Relaxed surfaces of Zn3Mn9O16 (P-4m2)

Miller indices refer to the conventional cell with roughly a = 5.8 Å, c = 9.3 Å. A slab's termination, or an adsorbate's site, needn't be the most stable one. Unless it was free, the lattice is the bulk crystal's, which may come from another functional.

A (001) slab with OH added as an adsorbate (HMn18O33Zn6, net moment 9 μB), relaxed in r2SCAN+U with the first 15 atoms held:
58
Lattice="8.0758 0 0 0 8.1457 0 0 0 23.6034" pbc="T T F"
Mn 7.34 4.804 6.716
O 6.964 2.861 6.998
O 5.114 4.925 7.022
O 1.197 5.212 7
O 7.223 7.072 7.019
O 0.908 0.847 7.085
Mn 7.087 0.916 7.127
Mn 5.053 2.963 7.143
O 3.19 3.168 7.093
Mn 3.135 5.061 7.12
Mn 1.101 7.132 7.131
O 5.218 1.092 7.234
O 2.971 6.946 7.22
Zn 2.043 2.009 8.14
Zn 5.907 6.268 8.295
O 7.2 4.947 9.158
Mn 5.046 1.032 9.397
O 6.984 1.085 9.385
O 5.177 2.962 9.374
Mn 7.093 3.023 9.407
O 0.932 3.134 9.39
Mn 1.04 5.059 9.363
O 2.964 5.194 9.377
O 1.102 6.995 9.385
Mn 3.021 7.138 9.357
O 3.122 0.919 9.464
O 4.931 7.248 9.558
Zn 4.071 4.076 10.556
Zn 0.012 8.128 10.586
O 0.879 4.963 11.549
O 7.152 3.162 11.641
O 4.965 0.945 11.705
Mn 3.053 1.049 11.692
O 1.137 1.117 11.722
Mn 1.006 3.039 11.702
O 2.946 2.983 11.745
O 5.158 5.226 11.734
Mn 7.064 5.082 11.799
Mn 5.083 7.167 11.762
O 7.031 7.042 11.888
O 3.157 7.268 11.875
Zn 1.887 5.965 12.767
Zn 6.057 2.07 12.957
Mn 1 1.09 13.932
O 1.173 2.966 13.867
O 6.991 5.283 13.897
O 7.207 0.889 13.969
Mn 3.034 3.146 13.981
O 4.931 3.225 14.029
Mn 5.121 5.089 13.976
O 5.204 7.024 13.984
O 1.047 7.283 13.991
O 2.914 1.189 14.098
O 3.172 5.155 14.08
Mn 7.146 7.148 14.074
Mn 3.275 7.391 14.428
O 7.134 7.148 15.882
H 6.915 8.056 16.129

A (001) slab with O added as an adsorbate (Mn18O33Zn6, net moment 6 μB), relaxed in r2SCAN+U with the first 15 atoms held:
57
Lattice="8.0758 0 0 0 8.1457 0 0 0 23.6034" pbc="T T F"
Mn 7.34 4.804 6.716
O 6.964 2.861 6.998
O 5.114 4.925 7.022
O 1.197 5.212 7
O 7.223 7.072 7.019
O 0.908 0.847 7.085
Mn 7.087 0.916 7.127
Mn 5.053 2.963 7.143
O 3.19 3.168 7.093
Mn 3.135 5.061 7.12
Mn 1.101 7.132 7.131
O 5.218 1.092 7.234
O 2.971 6.946 7.22
Zn 2.043 2.009 8.14
Zn 5.907 6.268 8.295
O 7.206 4.943 9.147
Mn 3.024 7.139 9.327
Mn 5.044 1.037 9.404
O 6.982 1.103 9.366
O 5.174 2.967 9.382
Mn 7.093 3.028 9.408
O 0.935 3.133 9.401
Mn 1.047 5.058 9.369
O 2.971 5.193 9.381
O 1.119 6.995 9.358
O 3.117 0.917 9.481
O 4.912 7.248 9.55
Zn 0.03 8.141 10.54
Zn 4.066 4.073 10.573
O 0.893 4.967 11.554
O 6.984 6.996 11.62
O 4.967 0.941 11.707
Mn 3.054 1.038 11.714
O 1.135 1.101 11.738
Mn 1.005 3.035 11.715
O 7.159 3.161 11.679
Mn 5.104 7.156 11.748
O 2.944 2.974 11.761
Mn 7.068 5.104 11.775
O 5.153 5.212 11.769
O 3.176 7.273 12.053
Zn 1.808 5.943 12.862
Zn 6.067 2.027 12.975
Mn 0.978 1.066 13.945
O 1.17 2.952 13.882
O 7.05 5.356 13.915
O 7.189 0.798 13.991
Mn 3.04 3.14 13.995
O 4.947 3.224 14.027
Mn 5.156 5.086 13.965
O 2.893 1.183 14.133
O 3.201 5.159 14.104
O 5.297 7.02 14.058
O 0.951 7.261 14.058
Mn 3.35 7.407 14.354
Mn 7.145 7.126 14.488
O 7.159 7.113 16.028

A (001) slab with O added as an adsorbate (Mn18O33Zn6, net moment 8 μB), relaxed in r2SCAN+U with the first 15 atoms held:
57
Lattice="8.0758 0 0 0 8.1457 0 0 0 23.6034" pbc="T T F"
Mn 7.34 4.804 6.716
O 6.964 2.861 6.998
O 5.114 4.925 7.022
O 1.197 5.212 7
O 7.223 7.072 7.019
O 0.908 0.847 7.085
Mn 7.087 0.916 7.127
Mn 5.053 2.963 7.143
O 3.19 3.168 7.093
Mn 3.135 5.061 7.12
Mn 1.101 7.132 7.131
O 5.218 1.092 7.234
O 2.971 6.946 7.22
Zn 2.043 2.009 8.14
Zn 5.907 6.268 8.295
O 7.201 4.946 9.171
Mn 3.022 7.137 9.342
Mn 5.042 1.033 9.399
O 6.981 1.099 9.366
O 5.174 2.965 9.381
Mn 7.092 3.025 9.406
O 0.933 3.132 9.399
Mn 1.046 5.057 9.369
O 2.968 5.189 9.378
O 1.115 6.993 9.362
O 3.117 0.918 9.472
O 4.916 7.246 9.55
Zn 0.024 8.138 10.544
Zn 4.061 4.07 10.569
O 0.891 4.97 11.56
O 4.965 0.937 11.702
Mn 3.052 1.034 11.708
O 1.135 1.098 11.735
Mn 1.007 3.035 11.717
O 7.159 3.163 11.669
Mn 7.063 5.103 11.745
O 6.986 7.003 11.655
O 2.942 2.97 11.754
O 5.15 5.211 11.766
Mn 5.093 7.156 11.755
O 3.166 7.265 11.967
Zn 1.841 5.975 12.828
Zn 6.055 2.039 12.945
O 7.2 0.756 13.893
Mn 1.009 1.05 13.939
O 1.163 2.933 13.879
O 7.033 5.393 13.872
Mn 3.038 3.131 13.991
O 4.953 3.222 14.019
Mn 5.117 5.088 13.964
O 2.914 1.187 14.117
O 3.18 5.123 14.088
O 5.22 7.004 14.108
O 1.071 7.262 14.139
Mn 7.135 7.131 14.393
Mn 3.283 7.389 14.474
O 7.138 7.123 15.986

A (001) slab with O2H added as an adsorbate (HMn18O34Zn6, net moment 9 μB), relaxed in r2SCAN+U with the first 15 atoms held:
59
Lattice="8.0758 0 0 0 8.1457 0 0 0 23.6034" pbc="T T F"
Mn 7.34 4.804 6.716
O 6.964 2.861 6.998
O 5.114 4.925 7.022
O 1.197 5.212 7
O 7.223 7.072 7.019
O 0.908 0.847 7.085
Mn 7.087 0.916 7.127
Mn 5.053 2.963 7.143
O 3.19 3.168 7.093
Mn 3.135 5.061 7.12
Mn 1.101 7.132 7.131
O 5.218 1.092 7.234
O 2.971 6.946 7.22
Zn 2.043 2.009 8.14
Zn 5.907 6.268 8.295
O 7.201 4.948 9.158
Mn 5.046 1.032 9.397
O 6.984 1.086 9.383
O 5.176 2.963 9.374
Mn 7.093 3.024 9.405
O 0.933 3.135 9.39
Mn 1.041 5.059 9.363
O 2.964 5.194 9.378
O 1.104 6.996 9.385
Mn 3.022 7.138 9.355
O 3.121 0.919 9.466
O 4.931 7.247 9.56
Zn 4.071 4.075 10.556
Zn 0.017 8.133 10.582
O 7.151 3.165 11.635
O 0.879 4.961 11.55
O 4.962 0.944 11.701
O 1.138 1.119 11.723
Mn 3.05 1.05 11.694
Mn 1.006 3.037 11.707
O 2.946 2.984 11.748
O 5.158 5.227 11.735
Mn 7.065 5.083 11.796
Mn 5.081 7.168 11.764
O 7.028 7.042 11.875
O 3.161 7.268 11.884
Zn 1.895 5.96 12.765
Zn 6.051 2.077 12.941
O 7.207 0.896 13.933
O 1.174 2.97 13.878
O 6.993 5.284 13.903
Mn 1.002 1.093 13.959
Mn 3.036 3.147 13.985
O 4.934 3.226 14.029
Mn 5.123 5.09 13.973
O 5.214 7.02 14.019
Mn 7.166 7.158 14.04
O 1.049 7.281 13.974
O 2.915 1.192 14.106
O 3.175 5.154 14.082
Mn 3.277 7.394 14.432
O 7.198 7.152 15.905
O 7.986 0.054 16.435
H 7.342 0.78 16.465

A (001) slab with O2H added as an adsorbate (HMn18O34Zn6, net moment 9 μB), relaxed in r2SCAN+U with the first 15 atoms held:
59
Lattice="8.0758 0 0 0 8.1457 0 0 0 23.6034" pbc="T T F"
Mn 7.34 4.804 6.716
O 6.964 2.861 6.998
O 5.114 4.925 7.022
O 1.197 5.212 7
O 7.223 7.072 7.019
O 0.908 0.847 7.085
Mn 7.087 0.916 7.127
Mn 5.053 2.963 7.143
O 3.19 3.168 7.093
Mn 3.135 5.061 7.12
Mn 1.101 7.132 7.131
O 5.218 1.092 7.234
O 2.971 6.946 7.22
Zn 2.043 2.009 8.14
Zn 5.907 6.268 8.295
O 7.201 4.948 9.159
Mn 5.046 1.031 9.396
O 6.984 1.086 9.383
O 5.177 2.963 9.374
Mn 7.093 3.024 9.405
O 0.932 3.135 9.389
Mn 1.041 5.059 9.364
O 2.964 5.193 9.378
O 1.103 6.995 9.385
Mn 3.021 7.138 9.357
O 3.121 0.919 9.464
O 4.931 7.247 9.559
Zn 4.071 4.075 10.557
Zn 0.016 8.133 10.583
O 7.152 3.165 11.636
O 0.88 4.96 11.552
O 4.961 0.943 11.701
Mn 3.05 1.049 11.693
O 1.138 1.119 11.72
Mn 1.006 3.037 11.708
O 2.946 2.983 11.749
O 5.158 5.226 11.736
Mn 7.065 5.081 11.797
Mn 5.08 7.167 11.764
O 7.026 7.04 11.873
O 3.16 7.266 11.875
Zn 1.898 5.96 12.763
Zn 6.049 2.076 12.939
O 7.206 0.898 13.93
O 1.177 2.969 13.88
O 6.993 5.286 13.906
Mn 1.004 1.093 13.961
Mn 3.038 3.146 13.986
O 4.935 3.225 14.03
Mn 5.124 5.09 13.975
O 5.212 7.02 14.018
Mn 7.166 7.158 14.04
O 1.048 7.279 13.972
O 2.919 1.19 14.104
O 3.176 5.155 14.082
Mn 3.276 7.393 14.44
O 7.201 7.181 15.903
H 7.345 0.844 16.348
O 7.972 0.105 16.408

A (001) slab with OH added as an adsorbate (HMn18O33Zn6, net moment 9 μB), relaxed in r2SCAN+U with the first 15 atoms held:
58
Lattice="8.0758 0 0 0 8.1457 0 0 0 23.6034" pbc="T T F"
Mn 7.34 4.804 6.716
O 6.964 2.861 6.998
O 5.114 4.925 7.022
O 1.197 5.212 7
O 7.223 7.072 7.019
O 0.908 0.847 7.085
Mn 7.087 0.916 7.127
Mn 5.053 2.963 7.143
O 3.19 3.168 7.093
Mn 3.135 5.061 7.12
Mn 1.101 7.132 7.131
O 5.218 1.092 7.234
O 2.971 6.946 7.22
Zn 2.043 2.009 8.14
Zn 5.907 6.268 8.295
O 7.202 4.945 9.156
Mn 5.04 1.038 9.396
O 6.981 1.095 9.367
O 5.169 2.967 9.39
Mn 7.091 3.024 9.408
O 0.938 3.132 9.4
Mn 1.045 5.056 9.363
O 2.965 5.184 9.391
O 1.111 6.995 9.368
Mn 3.019 7.14 9.358
O 3.119 0.931 9.477
O 4.919 7.252 9.544
Zn 0.027 0.001 10.545
Zn 4.051 4.06 10.592
O 0.873 4.966 11.547
O 7.161 3.148 11.639
O 4.975 0.93 11.705
O 1.139 1.117 11.723
Mn 3.062 1.053 11.723
Mn 1.007 3.043 11.725
O 5.155 5.224 11.728
O 7.006 7.023 11.739
Mn 5.081 7.155 11.73
Mn 7.056 5.076 11.763
O 2.958 3.005 11.88
O 3.157 7.265 11.87
Zn 1.886 5.973 12.757
Zn 6.081 2.038 12.959
Mn 1.01 1.086 13.944
O 1.182 2.967 13.871
O 4.919 3.208 13.944
O 6.993 5.26 13.893
O 7.226 0.885 14.014
O 2.933 1.188 13.97
O 3.167 5.113 13.985
Mn 5.116 5.065 13.959
Mn 7.157 7.137 13.989
Mn 3.033 3.133 14.055
O 5.208 6.993 14.094
O 1.083 7.278 14.077
Mn 3.284 7.403 14.425
O 2.986 3.154 15.864
H 2.105 3.479 16.089

A (001) slab with O added as an adsorbate (Mn18O33Zn6, net moment 6 μB), relaxed in r2SCAN+U with the first 15 atoms held:
57
Lattice="8.0758 0 0 0 8.1457 0 0 0 23.6034" pbc="T T F"
Mn 7.34 4.804 6.716
O 6.964 2.861 6.998
O 5.114 4.925 7.022
O 1.197 5.212 7
O 7.223 7.072 7.019
O 0.908 0.847 7.085
Mn 7.087 0.916 7.127
Mn 5.053 2.963 7.143
O 3.19 3.168 7.093
Mn 3.135 5.061 7.12
Mn 1.101 7.132 7.131
O 5.218 1.092 7.234
O 2.971 6.946 7.22
Zn 2.043 2.009 8.14
Zn 5.907 6.268 8.295
O 7.2 4.947 9.166
Mn 3.021 7.141 9.329
Mn 5.045 1.031 9.403
O 6.985 1.09 9.376
O 5.184 2.96 9.367
Mn 7.095 3.023 9.409
O 0.929 3.137 9.394
Mn 1.041 5.064 9.37
O 2.963 5.203 9.367
O 1.108 7.001 9.373
O 3.12 0.906 9.463
O 4.92 7.242 9.561
Zn 4.067 4.073 10.542
Zn 0.027 8.141 10.568
O 2.933 2.95 11.619
O 0.885 4.974 11.557
O 4.979 0.925 11.709
Mn 3.059 1.067 11.731
Mn 1.042 3.04 11.697
O 7.17 3.149 11.682
O 5.144 5.213 11.746
Mn 5.074 7.151 11.75
O 1.134 1.112 11.762
Mn 7.061 5.071 11.778
O 6.999 7.017 11.754
O 3.168 7.276 12.052
Zn 1.873 5.879 12.867
Zn 6.051 2.036 12.969
O 1.318 3.011 13.88
O 6.979 5.249 13.903
O 7.235 0.906 14.023
Mn 1.027 1.116 13.951
O 4.819 3.174 13.976
Mn 5.093 5.046 13.954
Mn 7.162 7.14 14.01
O 2.947 1.256 14.098
O 3.16 5.031 14.092
O 5.215 6.968 14.135
O 1.083 7.296 14.106
Mn 3.303 7.451 14.375
Mn 3.037 3.122 14.526
O 2.991 3.143 16.053

A (001) slab with O added as an adsorbate (Mn18O33Zn6, net moment 8 μB), relaxed in r2SCAN+U with the first 15 atoms held:
57
Lattice="8.0758 0 0 0 8.1457 0 0 0 23.6034" pbc="T T F"
Mn 7.34 4.804 6.716
O 6.964 2.861 6.998
O 5.114 4.925 7.022
O 1.197 5.212 7
O 7.223 7.072 7.019
O 0.908 0.847 7.085
Mn 7.087 0.916 7.127
Mn 5.053 2.963 7.143
O 3.19 3.168 7.093
Mn 3.135 5.061 7.12
Mn 1.101 7.132 7.131
O 5.218 1.092 7.234
O 2.971 6.946 7.22
Zn 2.043 2.009 8.14
Zn 5.907 6.268 8.295
O 7.201 4.947 9.164
Mn 3.02 7.143 9.342
Mn 5.041 1.034 9.399
O 6.983 1.094 9.375
O 5.179 2.964 9.373
Mn 7.092 3.024 9.405
O 0.932 3.135 9.397
Mn 1.043 5.063 9.368
O 2.963 5.198 9.375
O 1.108 6.999 9.371
O 3.118 0.915 9.468
O 4.92 7.247 9.554
Zn 4.058 4.065 10.558
Zn 0.027 8.142 10.56
O 0.886 4.97 11.559
O 4.977 0.926 11.704
Mn 3.06 1.057 11.741
Mn 1.036 3.036 11.685
O 2.939 2.961 11.693
O 7.169 3.15 11.664
O 5.147 5.217 11.74
O 7.002 7.017 11.746
Mn 5.075 7.152 11.741
O 1.133 1.108 11.756
Mn 7.062 5.073 11.772
O 3.164 7.27 11.975
Zn 1.894 5.922 12.821
Zn 6.068 2.031 12.942
O 1.292 2.993 13.866
O 4.817 3.191 13.899
O 6.971 5.249 13.896
O 7.231 0.903 14.013
Mn 1.021 1.085 13.951
Mn 5.092 5.074 13.952
Mn 7.155 7.139 14.002
O 2.932 1.196 14.096
O 3.162 5.123 14.12
O 5.215 6.99 14.115
O 1.064 7.282 14.091
Mn 3.031 3.119 14.36
Mn 3.283 7.395 14.46
O 3.02 3.127 15.956

A (001) slab with O2H added as an adsorbate (HMn18O34Zn6, net moment 9 μB), relaxed in r2SCAN+U with the first 15 atoms held:
59
Lattice="8.0758 0 0 0 8.1457 0 0 0 23.6034" pbc="T T F"
Mn 7.34 4.804 6.716
O 6.964 2.861 6.998
O 5.114 4.925 7.022
O 1.197 5.212 7
O 7.223 7.072 7.019
O 0.908 0.847 7.085
Mn 7.087 0.916 7.127
Mn 5.053 2.963 7.143
O 3.19 3.168 7.093
Mn 3.135 5.061 7.12
Mn 1.101 7.132 7.131
O 5.218 1.092 7.234
O 2.971 6.946 7.22
Zn 2.043 2.009 8.14
Zn 5.907 6.268 8.295
O 7.204 4.945 9.15
Mn 3.021 7.141 9.349
Mn 5.042 1.038 9.398
O 6.981 1.094 9.366
O 5.171 2.967 9.388
Mn 7.093 3.025 9.405
O 0.939 3.134 9.398
Mn 1.045 5.057 9.364
O 2.967 5.188 9.39
O 1.113 6.995 9.367
O 3.119 0.927 9.48
O 4.919 7.25 9.548
Zn 0.028 -0.001 10.547
Zn 4.06 4.067 10.59
O 0.873 4.969 11.547
O 7.163 3.15 11.63
O 4.974 0.928 11.704
O 1.14 1.116 11.721
Mn 3.061 1.054 11.722
Mn 1.006 3.043 11.721
O 5.156 5.228 11.732
O 7.007 7.024 11.741
Mn 5.083 7.153 11.736
Mn 7.056 5.077 11.769
O 2.957 3.005 11.858
O 3.162 7.27 11.932
Zn 1.86 5.96 12.79
Zn 6.091 2.039 12.948
O 1.186 2.973 13.854
O 4.93 3.218 13.913
O 7.005 5.266 13.895
O 7.226 0.891 14.012
Mn 1.009 1.101 13.953
O 2.927 1.212 13.998
Mn 3.046 3.152 14.022
O 3.165 5.107 13.999
Mn 5.131 5.069 13.995
Mn 7.166 7.143 14
O 5.224 6.994 14.121
O 1.085 7.286 14.093
Mn 3.301 7.431 14.367
O 3.037 3.092 15.888
O 3.833 4.102 16.475
H 3.16 4.771 16.672

A (001) slab with O2H added as an adsorbate (HMn18O34Zn6, net moment 9 μB), relaxed in r2SCAN+U with the first 15 atoms held:
59
Lattice="8.0758 0 0 0 8.1457 0 0 0 23.6034" pbc="T T F"
Mn 7.34 4.804 6.716
O 6.964 2.861 6.998
O 5.114 4.925 7.022
O 1.197 5.212 7
O 7.223 7.072 7.019
O 0.908 0.847 7.085
Mn 7.087 0.916 7.127
Mn 5.053 2.963 7.143
O 3.19 3.168 7.093
Mn 3.135 5.061 7.12
Mn 1.101 7.132 7.131
O 5.218 1.092 7.234
O 2.971 6.946 7.22
Zn 2.043 2.009 8.14
Zn 5.907 6.268 8.295
O 7.203 4.944 9.154
Mn 5.04 1.038 9.397
O 6.98 1.095 9.368
O 5.169 2.966 9.387
Mn 7.09 3.024 9.405
O 0.936 3.131 9.399
Mn 1.044 5.056 9.361
O 2.964 5.186 9.389
O 1.11 6.994 9.368
Mn 3.019 7.141 9.358
O 3.119 0.929 9.477
O 4.921 7.252 9.546
Zn 0.025 8.144 10.546
Zn 4.053 4.06 10.587
O 0.874 4.963 11.548
O 7.156 3.147 11.641
O 4.976 0.93 11.711
O 1.137 1.112 11.725
Mn 3.062 1.05 11.727
Mn 1.003 3.038 11.715
O 5.158 5.22 11.729
O 7.007 7.02 11.744
Mn 5.083 7.154 11.733
Mn 7.059 5.073 11.766
O 2.953 2.995 11.854
O 3.16 7.267 11.866
Zn 1.885 5.985 12.748
Zn 6.077 2.041 12.969
Mn 1.011 1.083 13.944
O 1.159 2.968 13.862
O 7.001 5.256 13.902
O 7.225 0.884 14.019
O 2.929 1.191 14.007
Mn 3.028 3.154 14.04
O 4.918 3.204 13.978
O 3.181 5.112 13.963
Mn 5.123 5.065 13.958
Mn 7.159 7.136 13.997
O 5.209 6.991 14.095
O 1.082 7.275 14.073
Mn 3.279 7.397 14.45
H 1.08 3.813 15.783
O 2.842 3.19 15.895
O 1.87 4.129 16.267

A (001) slab with O2H added as an adsorbate (HMn18O34Zn6, net moment 9 μB), relaxed in r2SCAN+U with the first 15 atoms held:
59
Lattice="8.0758 0 0 0 8.1457 0 0 0 23.6034" pbc="T T F"
Mn 7.34 4.804 6.716
O 6.964 2.861 6.998
O 5.114 4.925 7.022
O 1.197 5.212 7
O 7.223 7.072 7.019
O 0.908 0.847 7.085
Mn 7.087 0.916 7.127
Mn 5.053 2.963 7.143
O 3.19 3.168 7.093
Mn 3.135 5.061 7.12
Mn 1.101 7.132 7.131
O 5.218 1.092 7.234
O 2.971 6.946 7.22
Zn 2.043 2.009 8.14
Zn 5.907 6.268 8.295
O 7.202 4.946 9.163
Mn 5.039 1.036 9.394
O 6.979 1.095 9.367
O 5.171 2.966 9.388
Mn 7.093 3.025 9.407
O 0.938 3.133 9.402
Mn 1.044 5.056 9.369
O 2.964 5.182 9.387
O 1.108 6.993 9.368
Mn 3.017 7.138 9.363
O 3.118 0.93 9.473
O 4.92 7.25 9.545
Zn 0.022 8.141 10.545
Zn 4.053 4.062 10.584
O 7.166 3.152 11.639
O 0.88 4.972 11.567
O 4.967 0.925 11.704
Mn 3.053 1.041 11.714
O 1.129 1.118 11.719
Mn 1.011 3.046 11.727
O 5.154 5.215 11.739
O 6.999 7.025 11.748
Mn 5.072 7.149 11.732
Mn 7.061 5.08 11.771
O 3.148 7.249 11.835
O 2.96 2.998 11.86
Zn 1.908 5.975 12.787
Zn 6.089 2.034 12.929
Mn 0.998 1.085 13.946
O 2.917 1.172 13.938
O 1.187 2.961 13.873
O 6.983 5.266 13.899
O 7.21 0.89 14.029
Mn 3.036 3.103 14.038
O 4.95 3.192 13.983
O 3.168 5.092 14.032
Mn 5.111 5.067 13.961
Mn 7.15 7.139 14
O 5.192 6.994 14.101
O 1.075 7.279 14.091
Mn 3.283 7.423 14.513
H 4.879 2.394 15.908
O 3.122 3.029 15.902
O 4.057 2.062 16.319
